Relaxed surfaces of Lu3CuO6 (P-1)

Miller indices refer to the conventional cell with roughly a = 3.5 Å, b = 5.3 Å, c = 6.8 Å, alpha = 90.2°, beta = 102.1°, gamma = 91.9°. A slab's termination, or an adsorbate's site, needn't be the most stable one. Unless it was free, the lattice is the bulk crystal's, which may come from another functional.

A (1-10) slab with N added as an adsorbate (3 Cu, 9 Lu, 1 N and 18 O atoms, net moment 1 μB), relaxed in RPBE with the first 18 atoms held:
31
Lattice="6.3643 0 0 -0.8088 6.891 0 0 0 22.9698" pbc="T T F"
O 1.99 4.499 6.346
O 5.247 6.332 6.521
O 3.379 2.405 6.896
Lu 4.022 4.619 7.128
Cu 1.548 2.915 7.228
Lu 0.853 6.068 7.372
Lu 5.112 1.225 7.511
O -0.2 3.654 7.668
O 1.028 1.305 8.12
O 3.068 6.439 8.092
O 3.793 4.031 9.362
O 0.776 5.754 9.49
O 5.073 1.787 9.756
Lu -0.437 4.027 10.068
Cu 3.313 2.427 10.235
Lu 2.909 5.872 10.235
Lu 0.699 0.827 10.402
O 1.554 3.066 10.713
O 5.051 5.888 11.088
O 2.796 0.754 11.251
O 2.69 5.282 12.569
O 0.493 1.065 12.945
Lu 1.763 3.374 12.857
Lu 4.841 5.907 13.219
Lu 2.621 0.291 13.428
O 5.905 3.832 13.52
Cu 5.154 1.923 13.824
O 3.262 2.373 13.779
O 4.52 0.223 14.465
N 0.456 4.339 14.642
O 0.345 5.642 14.655

A (1-10) slab with N added as an adsorbate (3 Cu, 9 Lu, 1 N and 18 O atoms, net moment 1 μB), relaxed in RPBE with the first 18 atoms held:
31
Lattice="6.3643 0 0 -0.8088 6.891 0 0 0 22.9698" pbc="T T F"
O 1.99 4.499 6.346
O 5.247 6.332 6.521
O 3.379 2.405 6.896
Lu 4.022 4.619 7.128
Cu 1.548 2.915 7.228
Lu 0.853 6.068 7.372
Lu 5.112 1.225 7.511
O -0.2 3.654 7.668
O 1.028 1.305 8.12
O 3.068 6.439 8.092
O 3.793 4.031 9.362
O 0.776 5.754 9.49
O 5.073 1.787 9.756
Lu -0.437 4.027 10.068
Cu 3.313 2.427 10.235
Lu 2.909 5.872 10.235
Lu 0.699 0.827 10.402
O 1.554 3.066 10.713
O 5.018 5.999 11.027
O 2.866 0.826 11.172
O 5.591 3.527 12.279
O 2.68 5.19 12.386
O 0.635 1.189 12.799
Lu 1.32 3.574 12.918
Lu 4.851 5.588 13.122
Lu 2.514 0.071 13.351
Cu 5.233 1.927 13.356
O 0.48 5.322 13.96
O 4.549 0.334 14.074
N 3.917 2.973 14.265
O 2.764 2.482 14.456

A (1-10) slab (3 Cu, 9 Lu and 18 O atoms), relaxed in RPBE with the first 18 atoms held:
30
Lattice="6.3643 0 0 -0.8088 6.891 0 0 0 22.9698" pbc="T T F"
O 1.99 4.499 6.346
O 5.247 6.332 6.521
O 3.379 2.405 6.896
Lu 4.022 4.619 7.128
Cu 1.548 2.915 7.228
Lu 0.853 6.068 7.372
Lu 5.112 1.225 7.511
O -0.2 3.654 7.668
O 1.028 1.305 8.12
O 3.068 6.439 8.092
O 3.793 4.031 9.362
O 0.776 5.754 9.49
O 5.073 1.787 9.756
Lu -0.437 4.027 10.068
Cu 3.313 2.427 10.235
Lu 2.909 5.872 10.235
Lu 0.699 0.827 10.402
O 1.554 3.066 10.713
O 5.041 5.991 10.981
O 2.832 0.822 11.109
O 5.602 3.548 12.352
O 2.751 5.303 12.379
O 0.461 1.197 12.806
Lu 1.516 3.626 12.959
Lu 4.966 5.679 13.099
Cu 5.077 1.938 13.244
Lu 2.605 0.234 13.341
O 3.248 2.447 13.577
O 0.571 5.413 13.949
O 4.635 0.355 14.127

A (1-10) slab with C added as an adsorbate (1 C, 3 Cu, 9 Lu and 18 O atoms), relaxed in RPBE with the first 18 atoms held:
31
Lattice="6.3643 0 0 -0.8088 6.891 0 0 0 22.9698" pbc="T T F"
O 1.99 4.499 6.346
O 5.247 6.332 6.521
O 3.379 2.405 6.896
Lu 4.022 4.619 7.128
Cu 1.548 2.915 7.228
Lu 0.853 6.068 7.372
Lu 5.112 1.225 7.511
O -0.2 3.654 7.668
O 1.028 1.305 8.12
O 3.068 6.439 8.092
O 3.793 4.031 9.362
O 0.776 5.754 9.49
O 5.073 1.787 9.756
Lu -0.437 4.027 10.068
Cu 3.313 2.427 10.235
Lu 2.909 5.872 10.235
Lu 0.699 0.827 10.402
O 1.554 3.066 10.713
O 5.035 6.066 11.088
O 2.657 0.626 11.432
O 5.633 3.535 12.295
O 2.881 5.135 12.598
Lu 1.443 3.562 12.963
Lu 5.003 5.449 13.084
Cu 4.342 2.616 13.327
O 0.229 0.964 13.431
Lu 2.627 0.047 13.522
C 5.428 1.126 13.953
O 0.571 5.29 14.024
O 2.685 2.198 14.052
O 4.813 0.125 14.514

A (1-10) slab with H added as an adsorbate (3 Cu, 1 H, 9 Lu and 18 O atoms, net moment 1 μB), relaxed in RPBE with the first 18 atoms held:
31
Lattice="6.3643 0 0 -0.8088 6.891 0 0 0 22.9698" pbc="T T F"
O 1.99 4.499 6.346
O 5.247 6.332 6.521
O 3.379 2.405 6.896
Lu 4.022 4.619 7.128
Cu 1.548 2.915 7.228
Lu 0.853 6.068 7.372
Lu 5.112 1.225 7.511
O -0.2 3.654 7.668
O 1.028 1.305 8.12
O 3.068 6.439 8.092
O 3.793 4.031 9.362
O 0.776 5.754 9.49
O 5.073 1.787 9.756
Lu -0.437 4.027 10.068
Cu 3.313 2.427 10.235
Lu 2.909 5.872 10.235
Lu 0.699 0.827 10.402
O 1.554 3.066 10.713
O 5.023 5.992 11.034
O 2.825 0.794 11.163
O 5.665 3.595 12.444
O 2.671 5.276 12.451
O 0.562 1.188 12.854
Lu 1.538 3.458 12.869
Lu 4.823 5.589 13.081
Lu 2.639 0.308 13.343
Cu 5.128 1.926 13.331
O 3.241 2.429 13.662
O 4.648 0.28 14.18
O 0.536 5.424 14.285
H 0.441 5.394 15.249

A (1-10) slab with H added as an adsorbate (3 Cu, 1 H, 9 Lu and 18 O atoms, net moment 1 μB), relaxed in RPBE with the first 18 atoms held:
31
Lattice="6.3643 0 0 -0.8088 6.891 0 0 0 22.9698" pbc="T T F"
O 1.99 4.499 6.346
O 5.247 6.332 6.521
O 3.379 2.405 6.896
Lu 4.022 4.619 7.128
Cu 1.548 2.915 7.228
Lu 0.853 6.068 7.372
Lu 5.112 1.225 7.511
O -0.2 3.654 7.668
O 1.028 1.305 8.12
O 3.068 6.439 8.092
O 3.793 4.031 9.362
O 0.776 5.754 9.49
O 5.073 1.787 9.756
Lu -0.437 4.027 10.068
Cu 3.313 2.427 10.235
Lu 2.909 5.872 10.235
Lu 0.699 0.827 10.402
O 1.554 3.066 10.713
O 5.033 6.01 10.997
O 2.847 0.812 11.15
O 5.558 3.545 12.36
O 2.741 5.217 12.387
O 0.595 1.14 12.857
Lu 1.351 3.597 12.938
H 3.689 3.247 13.009
Lu 4.979 5.714 13.116
Lu 2.63 0.122 13.343
Cu 5.204 1.849 13.352
O 3.295 2.612 13.652
O 0.565 5.367 13.973
O 4.597 0.256 14.206

A (01-2) slab (4 Cu, 12 Lu and 24 O atoms), relaxed in r2SCAN+U with the first 18 atoms held:
40
Lattice="3.4582 0 0 -1.6817 12.4655 0 0 0 26.4722" pbc="T T F"
O 3.415 0.173 11.203
O -0.13 9.221 11.245
Cu 0.717 1.732 11.821
Lu -0.222 4.629 11.813
Lu 1.605 7.964 11.821
Lu -0.026 11.3 11.83
O 1.477 3.29 12.44
O -0.118 6.708 12.398
O 1.683 10.692 13.193
O 1.356 0.736 13.279
O 1.562 8.138 14.033
O -0.302 4.72 14.074
Lu 3.064 0.128 14.642
Lu 1.433 3.463 14.651
Lu -0.197 6.799 14.659
Cu -1.136 9.696 14.651
O -0.29 2.207 15.227
O -0.377 11.254 15.269
O 1.714 10.196 8.05
O 1.731 1.238 8.338
O 0.183 4.514 8.33
Lu 1.759 12.358 8.88
Lu 1.842 3.186 9.027
Cu 0.898 6.02 9.048
Lu -0.035 9.359 8.965
O 1.52 7.673 9.411
O 0.036 11.326 9.717
O 0.086 2.751 10.389
O 1.546 5.178 10.514
O 1.492 6.25 15.958
O -0.505 8.677 16.083
O 3.002 0.102 16.756
O 1.518 3.754 17.061
Cu 2.14 5.408 17.425
Lu 1.197 8.242 17.445
Lu 3.074 2.069 17.507
Lu -0.402 11.535 17.592
O -0.603 6.914 18.143
O 1.307 10.19 18.134
O 1.324 1.232 18.422

A (110) slab (4 Cu, 12 Lu and 24 O atoms), relaxed in r2SCAN+U:
40
Lattice="6.4373 0 0 0.7426 6.747 0 0 0 26.2406" pbc="T T F"
O 1.997 3.71 7.951
O 5.353 6.018 8.305
O 1.606 0.995 8.649
Lu 6.472 4.173 8.659
Cu 2.87 2.348 8.877
Lu 3.248 5.614 8.852
O 4.294 3.573 9.005
Lu 5.913 0.698 9.346
O 1.133 5.559 9.709
O 3.855 1.374 10.203
O 6.428 2.775 10.39
O 3.481 5.438 10.991
Lu 4.403 3.409 11.251
O 6.106 0.568 11.574
Cu 0.967 1.866 11.71
O 2.194 3.222 11.943
Lu 1.429 5.37 11.868
Lu 3.944 0.153 12.067
O 5.71 4.883 12.226
O 1.926 0.766 12.93
O 4.48 2.34 13.311
O 1.438 4.97 14.015
Lu 2.462 2.953 14.173
O 4.955 6.631 14.297
Lu 5.719 4.483 14.373
Cu 5.438 1.24 14.531
O 0.3 2.538 14.667
Lu 2.746 6.444 14.99
O 3.667 4.416 15.249
O 6.415 0.332 15.851
O 2.551 1.732 16.038
O 6.015 4.295 16.531
Lu 0.493 2.408 16.895
O 2.854 6.28 17.235
Cu 3.535 0.758 17.364
Lu 3.9 4.24 17.389
O 4.8 2.111 17.591
Lu 0.676 5.68 17.582
O 1.796 3.836 17.935
O 5.151 6.143 18.29

A (120) slab (5 Cu, 15 Lu and 30 O atoms), relaxed in r2SCAN+U:
50
Lattice="6.7877 0 0 -1.4346 8.7432 0 0 0 24.7847" pbc="T T F"
O 0.641 6.343 7.62
O 1.876 1.888 7.942
Lu 0.166 8.509 7.915
O 5.026 7.554 8.064
O 5.667 3.295 8.26
Cu 1.923 5.401 8.392
Lu 5.588 5.442 8.455
O 3.422 4.524 8.834
Lu 3.841 2.24 8.923
O 2.108 8.646 9.018
Lu 0.522 2.512 9.529
O 0.83 4.766 9.723
O 1.082 0.197 9.964
Lu 4.297 8.121 10.042
O 5.458 1.537 10.213
O 5.135 6.006 10.449
Cu 1.162 8.054 10.497
O 2.772 2.665 10.837
O 2.616 6.982 10.876
Lu 3.317 4.828 11.095
O 0.441 2.954 11.829
Lu -0.101 5.212 11.757
O 0.394 7.435 12.031
Cu 1.907 1.991 12.392
Lu 5.301 1.991 12.392
O 4.847 4.167 12.405
O 4.321 8.558 12.379
O 1.985 5.29 12.754
O 3.374 1.028 12.956
Lu 2.481 7.513 13.028
Lu -0.937 7.897 13.69
O 1.043 1.317 13.948
O -0.236 5.744 13.909
Cu 1.218 4.672 14.288
O 4.033 6.719 14.336
O 5.144 2.446 14.571
Lu 4.871 4.604 14.743
O 2.733 3.786 14.821
O 1.55 7.959 15.062
Lu 3.292 1.47 15.255
O 0.272 4.079 15.767
Lu -0.026 1.742 15.862
O -1.042 8.202 15.95
Lu 3.579 7.283 16.329
Cu 0.457 7.324 16.393
O 4.935 0.687 16.525
O 4.142 5.172 16.72
O 1.938 2.094 16.843
Lu 2.214 4.217 16.87
O 1.739 6.383 17.165

A (11-1) slab (8 Cu, 24 Lu and 48 O atoms), relaxed in r2SCAN+U:
80
Lattice="6.4373 0 0 -2.4145 13.6617 0 0 0 26.3351" pbc="T T F"
O 5.198 1.213 7.73
O 4.059 8.347 7.8
Cu 0.014 2.391 8.191
O 0.955 6.823 8.297
O -0.498 13.512 8.358
Lu 3.284 1.538 8.686
Lu 2.199 8.532 8.695
O 3.786 3.965 8.816
Lu -1.028 7.284 9.001
O 2.731 11.124 8.958
Lu 3.824 13.265 8.992
O 1.446 2.92 9.12
Lu 1.914 5.148 9.318
O 0.218 9.458 9.275
Lu 0.596 11.797 9.369
O 3.198 6.827 9.748
O 1.746 13.554 9.803
O -0.457 5.153 9.904
O -1.485 11.79 10.126
Cu 4.798 3.758 10.331
Cu 3.666 10.573 10.487
O 3.604 2.397 10.745
O 2.433 9.291 10.795
O 0.12 0.64 10.938
O -1.037 7.601 11.137
Lu 1.378 2.415 11.364
O 1.881 4.742 11.517
Lu 0.246 9.291 11.481
O 0.73 11.59 11.665
Lu 4.487 0.676 11.796
Lu 3.319 7.581 11.812
O 5.825 3.413 11.895
Lu -0.117 5.748 12.035
O 4.629 10.204 12.062
Lu -1.279 12.579 12.176
O 2.345 0.668 12.449
O 1.198 7.469 12.419
O 4.107 5.729 12.702
O 2.969 12.584 12.836
Cu 2.876 4.431 13.097
Cu 1.734 11.272 13.238
O 1.641 3.119 13.499
O 0.503 9.974 13.633
O 4.68 1.373 13.886
O 3.412 8.234 13.916
Lu -0.547 3.124 14.159
O -0.018 5.499 14.273
Lu -1.71 9.955 14.3
O -1.214 12.29 14.44
Lu 2.538 1.366 14.539
Lu 1.291 8.122 14.524
O 3.881 4.113 14.67
O 2.73 10.961 14.819
Lu 4.364 6.412 14.854
Lu 3.233 13.288 14.971
O -0.79 8.102 15.198
O 0.468 1.401 15.397
O 2.177 6.412 15.54
O 1.006 13.306 15.59
Cu 0.945 5.13 15.848
Cu -0.188 11.945 16.004
O -0.341 3.913 16.209
O -1.37 10.55 16.431
O 2.864 2.149 16.532
O 1.412 8.876 16.587
Lu 4.014 3.906 16.966
Lu 2.697 10.555 17.017
O 4.393 6.245 17.06
O 3.165 12.783 17.215
Lu 0.786 2.438 17.343
Lu -0.799 8.419 17.334
O 1.879 4.579 17.377
O 0.825 11.737 17.519
Lu 3.741 0.504 17.65
Lu 2.412 7.171 17.64
O 5.108 2.191 17.977
O 3.656 8.88 18.038
Cu -1.841 13.312 18.144
O 0.552 7.356 18.535
O 1.827 0.828 18.605

A (001) slab (4 Cu, 12 Lu and 24 O atoms), relaxed in r2SCAN+U with the first 16 atoms held:
40
Lattice="6.2503 0 0 2.6135 5.8829 0 0 0 28.5083" pbc="T T F"
O 1.257 0.423 11.822
O 5.689 3.364 11.822
Lu 2.434 1.273 13.423
Lu 6.866 4.214 13.423
O 4.576 0.599 13.606
O 2.757 3.541 13.606
O 6.731 2.074 14.254
O 4.912 5.015 14.254
Cu 5.018 1.766 14.958
Cu 3.2 4.708 14.958
O 3.306 1.459 15.662
O 7.738 4.4 15.662
O 5.461 2.933 16.311
O 3.643 5.875 16.311
Lu 1.352 2.26 16.493
Lu 5.784 5.201 16.493
O 1.008 0.258 7.815
Cu 5.599 0.623 8.427
Cu 3.221 4.475 8.414
O 3.985 0.183 9.021
O 2.181 3.139 8.978
O 6.217 1.823 9.675
O 4.51 4.595 9.699
Lu 2.153 1.068 9.793
Lu 6.611 4.01 9.89
O 3.352 1.924 11.428
O 7.799 4.861 11.439
Lu 5.432 1.177 11.671
Lu 3.633 4.109 11.692
O 4.43 0.154 18.062
O 2.566 3.162 18.065
Lu 4.571 2.338 18.218
O 6.66 1.709 18.425
O 4.953 4.486 18.46
Lu 2.878 5.349 18.691
Lu 1.751 2.403 19.955
Lu 6.066 5.576 19.952
O 3.765 1.797 20.159
O 1.433 0.286 20.396
O 7.783 4.453 20.352

A (12-2) slab (6 Cu, 18 Lu and 36 O atoms), relaxed in r2SCAN+U:
60
Lattice="8.6031 0 0 4.0446 7.5975 0 0 0 25.1489" pbc="T T F"
O 3.8 3.487 7.611
Lu 5.103 1.591 7.844
O 7.223 1.872 7.806
O 5.297 6.074 7.917
O 3.222 0.585 7.979
Lu 12.325 7.566 8.027
Cu 2.077 3.818 8.053
O 8.96 4.292 8.138
O 9.886 7.081 8.081
Lu 7.498 6.06 8.219
Lu 4.568 4.544 9.386
O 0.578 1.024 9.64
Lu 8.003 2.917 9.584
O 11.766 6.256 9.578
O 6.665 4.659 9.737
O 4.946 2.27 9.822
O 2.352 3.418 9.803
Cu 9.998 6.617 9.869
Lu 2.745 1.182 10.008
O 8.219 6.91 10.14
O 7.072 1.595 11.272
Lu 3.893 7.307 11.404
Cu 5.286 1.905 11.618
O 8.612 3.894 11.576
Lu 7.227 5.635 11.65
O 4.37 5.076 11.72
O 10.344 6.27 11.664
O 6.014 7.503 11.66
O 3.499 2.232 11.903
Lu 10.752 4.055 11.976
Lu 7.787 2.543 13.173
O 6.437 4.366 13.246
O 5.566 1.522 13.429
O 8.195 0.328 13.485
Lu 2.709 0.963 13.499
Cu 4.65 4.693 13.531
O 7.967 6.692 13.488
O 9.927 2.704 13.573
Lu 10.087 6.888 13.745
O 2.865 5.003 13.877
O 5.761 7.286 15.009
Lu 7.191 5.416 15.141
O 7.584 3.18 15.346
O 4.99 4.328 15.327
Cu 12.586 7.579 15.279
O 3.271 1.939 15.412
O 9.358 5.574 15.508
O 6.773 0.342 15.571
Lu 10.536 3.681 15.565
Lu 5.368 2.054 15.763
Lu 2.438 0.538 16.93
O 9.58 2.306 17.011
Cu 7.859 2.78 17.095
Lu 10.259 6.63 17.122
O 4.094 7.114 17.068
O 4.639 0.524 17.232
O 6.714 6.013 17.17
O 2.713 4.726 17.343
Lu 4.833 5.007 17.305
O 6.136 3.11 17.538

A (10-4) slab (7 Cu, 21 Lu and 42 O atoms), relaxed in r2SCAN+U:
70
Lattice="5.3192 0 0 -0.4792 14.0545 0 0 0 26.5468" pbc="T T F"
Lu 2.56 2.388 7.806
O 3.043 12.782 7.869
O 1.283 3.917 8.172
O 3.877 3.925 8.174
O 0.863 9.805 8.791
Lu 4.445 13.848 8.93
O 1.136 1.331 8.968
Cu -0.225 8.279 8.994
Lu 2.568 5.303 9.205
O 3.732 9.719 9.197
Lu 2.281 11.456 9.24
O 3.748 1.49 9.386
O 1.143 7.159 9.52
O 3.896 7.052 9.608
Lu -0.088 3.188 9.718
O 0.66 12.87 10.116
Cu -0.183 10.269 10.25
O 1.236 4.674 10.749
O 3.406 12.911 10.678
Lu 2.336 0.648 10.813
Lu 2.52 8.462 10.788
O 3.812 4.492 10.891
O 1.395 10.42 11.175
Lu -0.175 6.191 11.343
O 0.855 2.097 11.654
O 3.998 10.256 11.661
Cu -0.36 13.005 11.743
O 1.071 7.816 12.233
Lu 2.338 3.698 12.349
O 3.586 1.775 12.385
O 3.674 7.515 12.416
O 1.244 13.386 12.609
Lu 2.468 11.504 12.728
Cu 5.224 2.114 13.273
O 0.684 5.213 13.263
Lu 4.985 9.141 13.273
O 3.967 13.07 13.284
Lu 2.182 6.778 13.819
O 3.406 4.896 13.938
O 0.976 10.767 14.131
Lu 2.792 0.53 14.198
O 1.544 2.453 14.162
O 3.579 10.466 14.314
Cu 5.01 5.277 14.803
O 4.274 2.131 14.893
O 0.652 8.027 14.886
Lu 4.825 12.092 15.204
O 3.255 7.862 15.372
Lu 2.793 3.58 15.733
O 0.838 13.79 15.656
Lu 2.13 9.82 15.759
O 3.415 13.608 15.798
O 1.244 5.372 15.869
Cu 4.834 8.014 16.297
O 3.991 5.413 16.43
Lu 5.218 1.04 16.829
O 0.754 11.23 16.939
O 3.508 11.123 17.027
O 1.382 2.738 17.161
Lu 2.369 6.827 17.307
O 0.918 8.563 17.35
Lu 2.083 12.98 17.342
O 3.994 2.897 17.579
Lu 0.205 4.434 17.617
Cu 4.875 10.004 17.553
O 3.787 8.477 17.756
O 1.252 0.303 18.372
O 3.847 0.311 18.374
Lu 2.57 1.84 18.741
O 1.607 5.501 18.678

A (11-2) slab (5 Cu, 15 Lu and 30 O atoms), relaxed in r2SCAN+U:
50
Lattice="6.4373 0 0 -3.1571 8.007 0 0 0 27.8084" pbc="T T F"
O 3.334 2.33 7.471
Lu 1.487 2.69 8.305
O 0.281 0.912 8.566
O -0.5 3.555 8.627
Lu 4.709 1.843 8.966
O 1.728 4.446 9.802
O 2.491 1.729 9.94
Cu 2.169 6.225 10.008
O 0.199 6.784 10.009
Lu -1.81 7.98 10.126
Lu -0.49 4.601 10.478
O 5.36 0.114 10.662
O 3.924 5.907 10.683
O 4.661 2.923 10.93
Lu 2.583 3.243 11.491
Cu 0.88 7.252 11.688
O 0.47 3.409 12.152
O 1.179 0.52 12.306
Lu 5.651 1.655 12.435
O -0.342 6.125 12.418
Lu -2.472 6.332 13.012
O 3.396 1.877 13.061
O 2.694 4.621 13.224
O 1.925 7.476 13.205
Cu 2.166 0.794 13.904
Lu 0.588 4.798 13.904
O -0.749 2.119 14.603
O -1.519 4.974 14.584
O -2.22 7.718 14.747
Lu 3.648 3.263 14.796
O 1.518 3.47 15.39
Lu 1.962 7.94 15.374
O 3.154 1.068 15.502
O 0.706 6.186 15.657
Cu 0.296 2.343 16.121
Lu -1.408 6.352 16.317
O 2.952 6.672 16.878
O 5.41 1.474 17.146
O 3.689 3.688 17.125
Lu 1.665 4.994 17.33
Lu 2.986 1.615 17.682
O 0.977 2.811 17.8
Cu -0.993 3.37 17.8
O -1.316 7.866 17.868
O -0.553 5.149 18.007
Lu 2.904 7.752 18.842
O 4.051 0.676 19.242
O 1.675 6.04 19.181
Lu -0.311 6.905 19.504
O -2.158 7.265 20.337

A (12-1) slab (10 Cu, 30 Lu and 60 O atoms), relaxed in r2SCAN+U:
100
Lattice="6.9367 0 0 -2.6772 17.2007 0 0 0 25.5243" pbc="T T F"
O 3.431 12.965 7.521
O 2.673 8.914 7.623
Lu 3.457 10.951 7.956
O 3.44 0.665 8.471
O 3.885 5.443 8.509
O 5.321 9.648 8.527
Lu 4.248 7.697 8.604
O 5.884 2.458 8.672
Cu 4.823 3.926 8.746
O -0.779 13.867 8.715
Lu -0.212 15.989 8.664
O 1.365 10.967 8.826
Lu 5.497 0.238 8.903
Lu 0.889 8.745 8.89
Cu 0.244 12.434 8.914
O -0.426 6.959 9.028
O 1.926 15.395 9.141
O -2.299 16.242 9.219
Lu 3.909 13.91 9.322
O 1.704 3.233 9.69
Lu 2.038 5.323 9.745
O 2.386 7.508 9.798
O 3.875 11.68 9.903
Lu 3.03 1.732 10.356
O 4.471 3.536 10.482
O -0.222 12.003 10.613
Lu -0.187 2.832 10.711
O 4.899 8 10.716
Lu 5.303 10.235 10.651
O 0.093 16.454 10.714
O 0.119 5.078 10.816
Cu -0.943 6.563 10.78
O 2.291 13.534 10.837
Cu 1.259 15.038 10.846
O 5.435 0.819 10.915
Lu 1.958 11.288 11.025
O 0.62 9.4 11.069
O 1.211 1.418 11.54
Lu -1.95 16.465 11.554
O -2.148 14.284 11.662
O 2.689 5.609 11.75
Lu 3.053 7.818 11.887
O 3.442 9.976 11.906
O 3.775 2.014 12.516
O 0.714 14.664 12.535
Lu 4.192 4.268 12.588
O 5.476 6.154 12.567
Lu -0.713 12.933 12.585
Cu 4.819 0.511 12.669
O -0.903 10.611 12.768
O 3.161 16.19 12.756
Lu 0.744 5.331 12.936
Cu 0.117 9.089 12.856
Lu 2.972 13.867 12.94
O 6.397 3.445 12.957
O 1.161 7.585 13.008
O 1.544 12.137 12.989
Lu 1.883 1.782 13.637
O -1.183 16.825 13.618
O 2.247 3.99 13.774
O 4.407 12.517 13.862
O 3.725 8.182 13.984
Lu 4.209 10.335 13.97
O 4.316 0.2 14.455
Lu 0.301 15.512 14.499
O -0.499 8.78 14.61
Cu 5.879 3.036 14.744
O 4.816 4.522 14.708
Cu 0.999 11.763 14.679
O -0.033 13.267 14.687
O 0.037 1.6 14.808
Lu 5.123 6.768 14.813
O 2.166 10.346 14.811
O 2.48 14.798 14.911
Lu 3.893 16.566 14.873
O 0.465 6.064 15.043
Lu 1.906 7.868 15.168
O -1.616 15.12 15.621
O 2.55 2.092 15.726
Lu 2.898 4.276 15.779
O 3.231 6.367 15.834
Lu -1.651 12.891 16.202
O 4.558 10.558 16.305
O 0.332 11.406 16.383
O 5.362 2.641 16.496
Lu 4.047 0.855 16.635
Lu -0.561 9.362 16.622
Cu 2.014 14.367 16.61
O 0.893 15.834 16.699
Cu 0.113 5.674 16.778
O 3.038 12.934 16.81
Lu 0.688 1.903 16.921
O -0.948 7.142 16.853
Lu 2.47 10.811 16.86
O 1.051 4.157 17.015
O 3.875 17.152 16.997
O 1.496 8.934 17.054
Lu -1.198 15.85 17.569
O 2.263 0.686 17.901
O -1.172 13.836 18.004

A (11-1) slab (4 Cu, 12 Lu and 24 O atoms), relaxed in r2SCAN+U with the first 16 atoms held:
40
Lattice="6.4373 0 0 -1.2073 6.8308 0 0 0 26.0122" pbc="T T F"
O -0.017 5.457 10.889
Lu 2.538 1.361 11.068
O 3.885 4.095 11.248
Lu 4.409 6.442 11.415
O 0.434 1.34 11.743
O 2.205 6.414 12.066
Cu 0.959 5.116 12.455
O -0.287 3.819 12.845
O 2.692 2.062 13.168
Lu 3.946 3.791 13.495
O 4.47 6.138 13.662
Lu 0.588 2.041 13.842
O 1.935 4.776 14.022
Lu 3.667 0.291 14.189
O 4.921 2.021 14.516
O 1.463 0.263 14.839
O 0.024 0.691 7.58
Lu 1.144 2.525 8.06
O 1.915 4.755 8.089
Lu 4.514 0.508 8.392
O -0.594 3.529 8.562
Lu -0.076 5.741 8.662
O 2.392 0.781 8.788
O 4.159 5.704 9.301
Cu 2.89 4.406 9.681
O 1.651 3.105 10.084
O 4.642 1.347 10.304
Lu 5.867 3.135 10.747
Cu -0.971 5.765 15.206
O 4.192 4.484 15.584
O 0.774 2.718 15.899
O 2.48 6.761 16.367
Lu 2.032 4.418 16.453
Lu 5.1 2.751 16.59
O -0.053 5.385 16.735
Lu 1.647 0.951 16.935
O 3.052 2.562 17.207
O 6.032 1.095 17.702
Cu 3.597 6.617 17.794
O 2.641 5.292 18.33
